Relaxed structures from a DFT study of an ordered monolayer of the phosphonic acid C11H25O3P (R-PO(OH)2 → RPO3H* + ½ H2, R = undecyl) on bare Co(0001)

They can include metastable forms, forms that only their symmetry keeps from distorting, and reference structures, such as a clean host or a free molecule. Many lattices were held, and may come from another functional. Learned potentials proposed many of the starting structures, and made any amorphous part.

A slab (11 C, 16 Co, 24 H, 3 O and 1 P atoms, net moment 26.6 μB), relaxed in rev-vdW-DF2 with the first 8 atoms held:
55
Lattice="-4.9267 0 0 0 -4.2666 0 0 0 42" pbc="T T F"
Co -2.463 -2.844 1
Co 0 -2.844 1
Co -3.695 -0.711 1
Co -1.232 -0.711 1
Co -3.695 -3.555 3.001
Co -1.232 -3.555 3.001
Co -2.463 -1.422 3.001
Co 0 -1.422 3.001
Co -2.457 -2.833 5.019
Co -0.003 -2.833 5.037
Co -3.705 -0.717 5.03
Co -1.214 -0.708 5.046
Co -3.7 -3.545 6.923
Co -1.247 -3.55 6.961
Co -4.913 -1.451 7.035
Co -2.472 -1.397 6.951
O -2.092 -4.24 8.691
O -0.18 -1.608 9.11
H -0.132 -2.848 9.841
P -1.124 -0.561 9.753
O -0.249 -3.713 10.427
H -2.58 -2.191 10.661
C -2.136 -1.262 11.063
H -2.974 -0.551 11.191
H -0.537 -2.156 12.235
C -1.417 -1.509 12.393
H -1.037 -0.549 12.788
H -2.784 -3.08 12.987
C -2.34 -2.162 13.421
H -3.194 -1.488 13.636
H -0.772 -3.193 14.492
C -1.616 -2.511 14.719
H -1.156 -1.595 15.139
H -2.983 -4.066 15.356
C -2.512 -3.155 15.775
H -3.348 -2.469 16.019
H -0.928 -4.205 16.809
C -1.759 -3.514 17.054
H -1.278 -2.603 17.462
H -3.124 -0.789 17.726
C -2.64 -4.144 18.131
H -3.468 -3.45 18.38
H -1.051 -0.93 19.157
C -1.874 -0.231 19.404
H -1.384 -3.586 19.8
H -3.243 -1.758 20.099
C -2.752 -0.846 20.493
H -3.575 -0.146 20.738
H -1.172 -1.904 21.522
C -1.986 -1.196 21.769
H -1.488 -0.286 22.154
H -3.377 -2.71 22.497
C -2.88 -1.793 22.855
H -3.671 -1.083 23.149
H -2.308 -2.051 23.759

A slab (11 C, 16 Co, 24 H, 3 O and 1 P atoms, net moment 26.7 μB), relaxed in rev-vdW-DF2 with the first 8 atoms held:
55
Lattice="-4.9267 0 0 0 -4.2666 0 0 0 42" pbc="T T F"
Co -2.463 -2.844 1
Co 0 -2.844 1
Co -3.695 -0.711 1
Co -1.232 -0.711 1
Co -3.695 -3.555 3.001
Co -1.232 -3.555 3.001
Co -2.463 -1.422 3.001
Co 0 -1.422 3.001
Co -2.478 -2.857 5.026
Co -1.224 -0.712 5.027
Co -4.908 -2.84 5.057
Co -3.709 -0.703 5.051
Co -1.232 -3.55 6.94
Co -2.473 -1.425 6.921
Co -0.03 -1.427 7.003
Co -3.671 -3.58 7.054
O -0.667 -1.908 8.85
O -3.721 -3.624 9.105
P -4.577 -2.546 9.821
H -3.553 -0.603 9.866
O -3.608 -1.47 10.441
H -1.007 -4.182 10.89
C -0.54 -3.239 11.232
H -1.369 -2.534 11.434
H -3.752 -4.118 12.232
C -4.597 -3.452 12.479
H -4.158 -2.486 12.785
H -0.942 -0.724 13.339
C -0.44 -4.055 13.658
H -1.249 -3.367 13.973
H -3.638 -0.771 14.498
C -4.436 -0.081 14.837
H -3.916 -3.413 15.129
H -0.744 -1.594 15.784
C -0.189 -0.678 16.071
H -0.949 -4.239 16.459
H -3.35 -1.713 16.768
C -4.109 -1.014 17.173
H -3.551 -0.096 17.446
H -0.37 -2.53 18.171
C -4.722 -1.62 18.436
H -0.532 -0.913 18.867
H -2.941 -2.683 19.056
C -3.67 -1.97 19.491
H -3.088 -1.06 19.738
H -4.839 -3.466 20.533
C -4.249 -2.56 20.775
H -0.042 -1.843 21.218
H -2.472 -3.637 21.368
C -3.181 -2.913 21.812
H -2.586 -2.009 22.041
H -4.359 -0.125 22.903
C -3.763 -3.485 23.103
H -4.428 -2.755 23.595
H -2.973 -3.754 23.822

A slab (11 C, 16 Co, 24 H, 3 O and 1 P atoms, net moment 26.9 μB), relaxed in rev-vdW-DF2 with the first 8 atoms held:
55
Lattice="2.4633 4.2666 0 -4.9267 0 0 0 0 42" pbc="T T F"
Co -2.463 1.422 1
Co 0 1.422 1
Co -1.232 3.555 1
Co 1.232 3.555 1
Co -3.695 0.711 3.001
Co -1.232 0.711 3.001
Co -2.463 2.844 3.001
Co 0 2.844 3.001
Co -2.473 1.441 5.036
Co -0.003 1.424 5.022
Co 1.231 3.544 5.043
Co -1.229 3.55 5.057
Co -3.697 0.711 6.95
Co -1.258 0.7 6.91
Co 0.01 2.815 6.995
Co -2.458 2.867 7.049
O 0.062 2.118 8.869
O -2.331 3.037 9.127
H 1.381 4.158 9.565
O -1.786 0.604 9.72
P -1.242 2.113 9.677
H -3.937 1.44 11.361
C -0.874 2.539 11.389
H -0.462 3.561 11.368
C 0.114 1.556 12.026
H -1.825 2.571 11.952
H -0.355 0.556 12.092
H 1.065 2.989 13.341
H -2.533 0.838 13.441
C 0.568 2.001 13.416
C -3.414 1.009 14.09
H -0.317 2.161 14.062
H -3.917 0.026 14.176
H -2.444 2.449 15.381
H -1.125 0.301 15.5
C -2.947 1.466 15.471
H -3.828 1.639 16.118
C -2.004 0.478 16.151
H -0.046 3.763 16.246
H -1.027 1.921 17.434
C -1.531 0.939 17.529
H -2.17 4.045 17.555
H -2.409 1.115 18.179
C 1.876 4.214 18.205
H 1.372 3.232 18.286
H 0.393 1.369 19.515
C -0.117 0.388 19.591
H -0.761 3.49 19.607
H -0.995 0.555 20.243
H -2.153 2.667 20.312
C -1.644 3.647 20.255
H -3.128 0.773 21.621
C -1.192 4.071 21.651
H -0.509 3.332 22.098
H -2.055 4.187 22.328

A slab (11 C, 16 Co, 24 H, 3 O and 1 P atoms, net moment 26.9 μB), relaxed in rev-vdW-DF2 with the first 8 atoms held:
55
Lattice="2.4633 4.2666 0 -4.9267 0 0 0 0 42" pbc="T T F"
Co -2.463 1.422 1
Co 0 1.422 1
Co -1.232 3.555 1
Co 1.232 3.555 1
Co -3.695 0.711 3.001
Co -1.232 0.711 3.001
Co -2.463 2.844 3.001
Co 0 2.844 3.001
Co -2.453 1.432 5.045
Co -0.009 1.421 5.03
Co -1.237 3.546 5.033
Co 1.248 3.553 5.052
Co -3.712 0.715 6.913
Co -1.243 0.692 7.002
Co -0.002 2.84 6.956
Co -2.453 2.842 7.051
O -1.963 0.262 8.845
O -2.352 2.786 9.135
H -4.402 0.112 9.62
P -2.573 1.38 9.706
O -4.136 1.062 9.849
H -0.85 1.535 11.307
C -1.932 1.347 11.391
H 0.508 3.444 11.517
H -2.376 2.207 11.925
C -2.202 0.045 12.155
H -0.817 4.234 12.382
H 2.145 4.14 13.194
C 1.074 4.259 13.451
H 0.532 2.2 13.899
H -1.461 0.968 13.967
C 0.663 3.161 14.433
H -0.324 3.414 14.865
H -2.312 2.56 15.119
C 1.689 2.986 15.553
H 1.973 3.981 15.942
H -4.124 1.175 16.348
C -3.683 2.115 16.727
H -1.784 1.168 17.114
H 0.439 2.63 17.287
C -2.522 1.783 17.664
H -1.99 2.719 17.927
H -3.502 0.156 18.71
C -2.917 1.064 18.953
H -1.051 0.002 19.212
H -3.594 1.709 19.545
C -1.706 0.676 19.8
H -1.099 1.581 19.998
H -0.187 3.362 20.933
C -2.056 0.008 21.129
H -2.614 3.246 21.395
H -2.714 0.677 21.713
C 1.642 3.919 21.955
H -0.243 0.557 22.206
H 1.376 3.419 22.899

A slab (11 C, 20 Co, 24 H, 3 O and 1 P atoms, net moment 33 μB), relaxed in rev-vdW-DF2 with the first 10 atoms held:
59
Lattice="-6.1583 -2.1333 0 0 -4.2666 0 0 0 42" pbc="T T F"
Co -3.695 -4.978 1
Co -4.927 -2.844 1
Co -2.463 -2.844 1
Co 0 -2.844 1
Co -1.232 -0.711 1
Co -4.927 -5.689 3.001
Co -3.695 -3.555 3.001
Co -1.232 -3.555 3.001
Co -2.463 -1.422 3.001
Co 0 -1.422 3.001
Co -6.149 -4.966 5.048
Co -3.696 -4.982 5.028
Co -2.471 -2.85 5.022
Co -1.218 -0.725 5.034
Co -4.936 -2.847 5.058
Co -1.225 -3.542 6.927
Co -2.457 -1.448 6.948
Co -4.915 -5.685 6.977
Co -3.665 -3.587 6.979
Co -0.029 -1.383 7.057
O -4.066 -4.932 8.699
O -5.989 -3.306 9.144
P -5.016 -4.328 9.776
H -6.007 -6.298 9.913
O -5.838 -5.453 10.498
H -3.457 -2.741 10.49
H -2.382 -4.995 10.996
C -3.996 -3.542 11.028
C -3.002 -4.463 11.742
H -4.665 -3.046 11.751
H -1.546 -2.915 12.073
H -3.55 -5.231 12.316
C -2.09 -3.662 12.674
H -0.543 -0.902 12.709
C -1.08 -4.522 13.43
H -2.707 -3.097 13.4
H -5.666 -5.181 13.518
H -1.611 -0.945 14.114
C -0.066 -3.696 14.22
H -4.708 -3.101 14.35
H -0.602 -3.009 14.902
C -5.24 -2.406 15.028
H -3.674 -5.183 15.108
H -5.801 -3.052 15.732
C -4.221 -1.577 15.808
H -2.657 -3.067 15.899
H -4.755 -5.167 16.501
C -3.219 -2.419 16.598
H -1.707 -0.88 16.76
H -3.766 -3.107 17.268
H -0.665 -3.068 17.445
C -2.236 -1.591 17.423
H -2.798 -5.234 18.145
C -1.211 -2.441 18.173
H -5.812 -3.052 18.36
H -1.742 -3.147 18.836
C -0.21 -1.629 18.995
H -5.633 -4.417 19.49
H -0.717 -1.042 19.778

A slab (11 C, 20 Co, 24 H, 3 O and 1 P atoms, net moment 33 μB), relaxed in rev-vdW-DF2 with the first 10 atoms held:
59
Lattice="-6.1583 -2.1333 0 0 -4.2666 0 0 0 42" pbc="T T F"
Co -3.695 -4.978 1
Co -4.927 -2.844 1
Co -2.463 -2.844 1
Co 0 -2.844 1
Co -1.232 -0.711 1
Co -4.927 -5.689 3.001
Co -3.695 -3.555 3.001
Co -1.232 -3.555 3.001
Co -2.463 -1.422 3.001
Co 0 -1.422 3.001
Co -6.155 -4.969 5.036
Co -3.705 -4.968 5.035
Co -2.474 -2.86 5.039
Co -1.223 -0.714 5.019
Co -4.906 -2.848 5.063
Co -2.464 -1.44 6.924
Co -4.937 -5.691 6.972
Co -1.245 -3.538 6.95
Co -0.035 -1.397 6.979
Co -3.667 -3.605 7.062
O -5.808 -2.18 8.673
O -3.877 -3.793 9.14
P -4.864 -2.775 9.759
H -3.88 -5.065 9.899
H -0.274 -2.227 10.441
O -4.059 -1.642 10.484
H -1.36 -4.247 10.908
C -5.902 -3.561 10.99
H -5.251 -4.056 11.73
C -0.753 -0.5 11.673
H -2.205 -2.051 11.996
H -0.219 -3.989 12.246
H -3.226 -4.056 12.572
C -1.678 -1.292 12.596
C -2.706 -4.69 13.315
H -1.073 -1.843 13.342
H -4.28 -1.894 13.386
H -2.192 -3.989 13.999
C -3.735 -5.507 14.093
H -5.249 -3.964 14.184
H -3.212 -1.922 14.791
C -4.731 -4.655 14.877
H -0.147 -4.003 14.939
C -5.763 -5.478 15.645
H -4.182 -4.004 15.583
H -1.158 -1.842 15.726
H -5.238 -1.891 16.342
C -0.608 -2.499 16.426
H -2.142 -4.018 16.562
H -0.063 -1.818 17.106
C -1.605 -3.324 17.237
H -3.153 -1.822 17.283
H -1.052 -3.966 17.95
C -2.618 -2.472 18
H -4.198 -3.972 18.156
H -2.075 -1.787 18.676
C -3.631 -3.285 18.805
H -4.356 -2.63 19.315
H -3.132 -3.895 19.575

A slab (11 C, 20 Co, 24 H, 3 O and 1 P atoms, net moment 33 μB), relaxed in rev-vdW-DF2 with the first 10 atoms held:
59
Lattice="-6.1583 -2.1333 0 0 -4.2666 0 0 0 42" pbc="T T F"
Co -3.695 -4.978 1
Co -4.927 -2.844 1
Co -2.463 -2.844 1
Co 0 -2.844 1
Co -1.232 -0.711 1
Co -4.927 -5.689 3.001
Co -3.695 -3.555 3.001
Co -1.232 -3.555 3.001
Co -2.463 -1.422 3.001
Co 0 -1.422 3.001
Co -3.699 -4.985 5.008
Co -4.94 -2.857 5.036
Co -2.452 -2.856 5.025
Co -0.018 -2.834 5.057
Co -1.208 -0.705 5.061
Co -4.912 -5.695 6.934
Co -3.7 -3.564 6.932
Co -2.486 -1.427 6.917
Co -1.264 -3.55 7.022
Co -6.129 -3.56 7.059
O -1.482 -3.639 9.001
O -5.886 -3.355 9.039
H -1.91 -2.457 9.692
P -0.867 -0.546 9.811
O -2.048 -1.534 10.156
H -5.05 -4.809 10.816
H -4.33 -2.112 11.148
C -0.322 -4.211 11.419
C -5.107 -5.677 11.497
H -1.116 -3.53 11.776
H -0.35 -0.823 12.088
H -3.335 -3.746 12.526
C -4.828 -5.256 12.942
H -2.677 -1.087 12.852
C -3.455 -4.637 13.174
H -5.611 -4.546 13.277
H -4.938 -1.874 13.601
H -1.691 -2.769 14.277
H -1.074 -4.395 14.599
C -3.23 -4.248 14.635
C -1.847 -3.665 14.912
H -4.005 -3.521 14.947
H -3.382 -5.14 15.275
H -0.044 -1.859 16.003
H -5.63 -5.633 16.325
C -1.62 -3.291 16.376
C -0.22 -2.747 16.643
H -2.374 -2.541 16.687
H -1.797 -4.18 17.012
H -4.526 -3.124 17.674
H -3.985 -4.767 18.019
C -6.125 -4.506 18.103
C -4.706 -3.99 18.338
H -0.698 -1.602 18.419
H -0.154 -3.253 18.747
C -4.424 -3.594 19.785
H -3.4 -3.206 19.905
H -5.121 -2.81 20.125
H -4.538 -4.456 20.463

A slab (11 C, 24 Co, 24 H, 3 O and 1 P atoms, net moment 39.8 μB), relaxed in rev-vdW-DF2 with the first 12 atoms held:
63
Lattice="-1.2317 6.3999 0 -4.9267 0 0 0 0 42" pbc="T T F"
Co -4.927 1.422 1
Co -2.463 1.422 1
Co -3.695 3.555 1
Co -1.232 3.555 1
Co -4.927 5.689 1
Co -2.463 5.689 1
Co -3.695 0.711 3.001
Co -1.232 0.711 3.001
Co -4.927 2.844 3.001
Co -2.463 2.844 3.001
Co -3.695 4.978 3.001
Co -1.232 4.978 3.001
Co -2.46 1.404 5.048
Co -3.704 3.544 5.022
Co -1.219 3.544 5.028
Co -4.928 5.7 5.024
Co -2.46 5.704 5.031
Co -4.931 1.429 5.09
Co -2.458 2.855 6.918
Co -3.68 4.973 6.92
Co -1.241 4.972 6.928
Co -3.696 0.677 6.998
Co -1.243 0.704 7.05
Co -4.911 2.892 7.051
O -4.753 2.958 9.081
O -3.73 0.576 9.18
O -1.257 0.798 9.206
H -2.733 0.794 9.367
P -4.921 1.554 9.649
C -4.775 1.643 11.445
H -3.832 2.197 11.615
H -3.01 5.941 11.581
H -5.421 5.955 11.595
H -0.659 2.297 11.813
C -4.76 0.297 12.183
C -2.446 6.134 12.512
H -1.846 4.072 12.725
H -4.358 4.136 13.027
H -4.206 0.43 13.129
H -1.788 0.492 13.081
C -2.338 4.852 13.339
C -3.665 4.316 13.868
H -2.996 2.268 14.066
H -1.66 5.032 14.196
H -0.557 2.224 14.393
H -4.147 5.09 14.498
C -3.498 3.036 14.688
C -4.805 2.464 15.233
H -4.043 0.461 15.51
H -2.808 3.232 15.531
H -1.632 0.37 15.761
H -5.325 3.239 15.828
C -4.598 1.221 16.096
C -0.966 0.598 16.615
H -1.417 4.997 16.8
H -3.944 1.475 16.951
H -3.932 4.84 17.119
H -1.51 1.339 17.234
C -1.964 5.725 17.429
C -3.249 5.086 17.947
H -1.294 5.954 18.277
H -3.045 4.156 18.502
H -3.786 5.768 18.626

A slab (11 C, 24 Co, 24 H, 3 O and 1 P atoms, net moment 39.8 μB), relaxed in rev-vdW-DF2 with the first 12 atoms held:
63
Lattice="-1.2317 6.3999 0 -4.9267 0 0 0 0 42" pbc="T T F"
Co -4.927 1.422 1
Co -2.463 1.422 1
Co -3.695 3.555 1
Co -1.232 3.555 1
Co -4.927 5.689 1
Co -2.463 5.689 1
Co -3.695 0.711 3.001
Co -1.232 0.711 3.001
Co -4.927 2.844 3.001
Co -2.463 2.844 3.001
Co -3.695 4.978 3.001
Co -1.232 4.978 3.001
Co -3.702 3.542 5.046
Co -1.225 3.534 5.044
Co -4.925 5.702 5.025
Co -2.461 5.683 5.005
Co -4.908 1.424 5.063
Co -2.475 1.425 5.052
Co -1.224 0.694 6.922
Co -3.687 4.979 6.923
Co -1.234 4.986 6.92
Co -3.677 0.668 7.044
Co -4.938 2.856 7.037
Co -2.463 2.868 6.989
O -3.522 0.6 9.067
O -4.959 2.759 9.171
O -2.505 2.986 9.18
H -1.507 2.764 9.356
P -3.7 2.005 9.629
C -3.6 1.905 11.425
H -5.435 4.146 11.438
H -2.666 1.346 11.619
H -2.96 3.967 11.654
H -4.426 1.251 11.755
C -3.604 3.24 12.178
C -4.987 3.851 12.405
H -0.727 3.086 12.849
H -1.857 5.986 12.793
H -4.257 5.826 12.87
H -3.135 3.073 13.165
C -4.902 5.06 13.336
C -1.316 5.681 13.711
H -4.239 1.254 14.164
H -1.831 1.414 14.184
H -1.954 4.918 14.194
H -4.38 4.76 14.267
C -4.864 0.48 14.648
C -1.262 1.1 15.081
H -4.299 0.168 15.548
H -5.396 3.066 15.504
H -1.884 0.333 15.578
H -3 3.206 15.599
C -1.081 2.297 16.014
C -2.392 2.925 16.481
H -1.593 4.903 16.805
H -0.493 1.982 16.897
H -2.989 2.171 17.029
H -4.124 5.077 16.968
C -2.188 4.157 17.363
C -3.496 4.791 17.828
H -1.577 3.879 18.241
H -4.082 4.088 18.442
H -3.32 5.697 18.43

A slab (11 C, 24 Co, 24 H, 3 O and 1 P atoms, net moment 39.5 μB), relaxed in rev-vdW-DF2 with the first 12 atoms held:
63
Lattice="-7.39 0 0 0 -4.2666 0 0 0 42" pbc="T T F"
Co -4.927 -2.844 1
Co -2.463 -2.844 1
Co 0 -2.844 1
Co -6.158 -0.711 1
Co -3.695 -0.711 1
Co -1.232 -0.711 1
Co -6.158 -3.555 3.001
Co -3.695 -3.555 3.001
Co -1.232 -3.555 3.001
Co -4.927 -1.422 3.001
Co -2.463 -1.422 3.001
Co 0 -1.422 3.001
Co -7.374 -2.861 5.037
Co -2.462 -2.852 5.022
Co -3.705 -0.722 5.043
Co -1.228 -0.719 5.021
Co -4.945 -2.839 5.067
Co -6.138 -0.705 5.06
Co -3.669 -3.558 6.945
Co -0.019 -1.436 6.937
Co -1.246 -3.561 6.952
Co -4.891 -1.426 7.038
Co -2.434 -1.424 6.955
Co -6.194 -3.573 7.057
O -4.505 -1.673 8.975
O -6.235 -3.542 9.065
P -5.574 -2.368 9.833
H -6.639 -0.472 9.808
O -6.725 -1.389 10.285
H -3.436 -0.165 10.588
H -2.75 -2.814 10.777
C -3.426 -3.549 11.252
C -4.832 -2.948 11.369
H -5.539 -3.67 11.82
H -4.814 -2.071 12.041
H -1.438 -1.125 11.987
H -0.79 -3.764 12.187
C -2.898 -3.924 12.638
C -1.485 -0.233 12.639
H -3.588 -0.389 13.106
H -2.929 -3.029 13.291
H -6.975 -2.106 13.454
H -6.28 -0.492 13.647
C -1.012 -0.596 14.048
C -7.002 -1.204 14.095
H -1.73 -1.31 14.498
H -1.042 -3.961 14.69
H -5.092 -3.053 14.883
H -4.422 -1.428 15.064
C -5.122 -2.153 15.527
C -6.533 -1.565 15.505
H -7.241 -2.288 15.957
H -6.568 -0.663 16.147
H -3.169 -3.972 16.241
H -2.512 -2.344 16.439
C -3.191 -3.085 16.902
C -4.611 -2.515 16.921
H -5.296 -3.249 17.387
H -4.64 -1.618 17.57
H -1.653 -3.898 18.229
C -2.664 -3.462 18.286
H -3.32 -4.202 18.773
H -2.613 -2.58 18.945

A slab (11 C, 24 Co, 24 H, 3 O and 1 P atoms, net moment 39.9 μB), relaxed in rev-vdW-DF2 with the first 12 atoms held:
63
Lattice="-1.2317 6.3999 0 -4.9267 0 0 0 0 42" pbc="T T F"
Co -4.927 1.422 1
Co -2.463 1.422 1
Co -3.695 3.555 1
Co -1.232 3.555 1
Co -4.927 5.689 1
Co -2.463 5.689 1
Co -3.695 0.711 3.001
Co -1.232 0.711 3.001
Co -4.927 2.844 3.001
Co -2.463 2.844 3.001
Co -3.695 4.978 3.001
Co -1.232 4.978 3.001
Co -4.927 1.426 5.022
Co -2.459 1.433 5.035
Co -3.683 3.546 5.035
Co -4.937 5.678 5.034
Co -2.442 5.685 5.041
Co -1.249 3.564 5.076
Co -3.697 0.704 6.937
Co -1.232 0.714 6.949
Co -4.936 2.834 6.941
Co -3.681 4.996 6.918
Co -2.496 2.822 7.053
Co -1.205 4.994 7.085
O -2.808 2.903 9.01
O -1.055 4.817 9.112
H -4.363 4.964 9.699
P -2.265 4.116 9.778
O -3.424 5.196 9.994
H -5.037 2.363 10.532
H -1.518 1.441 11.068
C -0.868 2.293 11.337
C -1.712 3.576 11.401
H -1.128 4.406 11.836
H -3.81 0.496 11.852
H -2.594 3.427 12.045
C -5.095 2.038 12.671
C -4.421 0.673 12.76
H -4.35 2.835 12.849
H -1.512 6.293 12.762
H -3.631 5.261 13.253
H -0.898 2.132 13.498
C -3.547 0.526 14.004
H -2.732 1.272 13.962
C -4.183 5.533 14.174
H -5.002 4.793 14.27
H -2.156 3.702 14.656
H -4.137 0.781 14.907
H -2.417 6.128 15.273
C -3.254 5.412 15.381
C -2.699 4.004 15.573
H -3.539 3.29 15.673
H -0.713 2.141 16.014
H -3.798 5.721 16.296
H -0.918 4.56 16.674
C -1.769 3.858 16.777
C -1.241 2.433 16.942
H -2.098 1.74 17.031
H -2.304 4.164 17.697
C -5.237 2.257 18.14
H -4.364 2.927 18.067
H -4.862 1.224 18.213
H -0.83 2.492 19.083
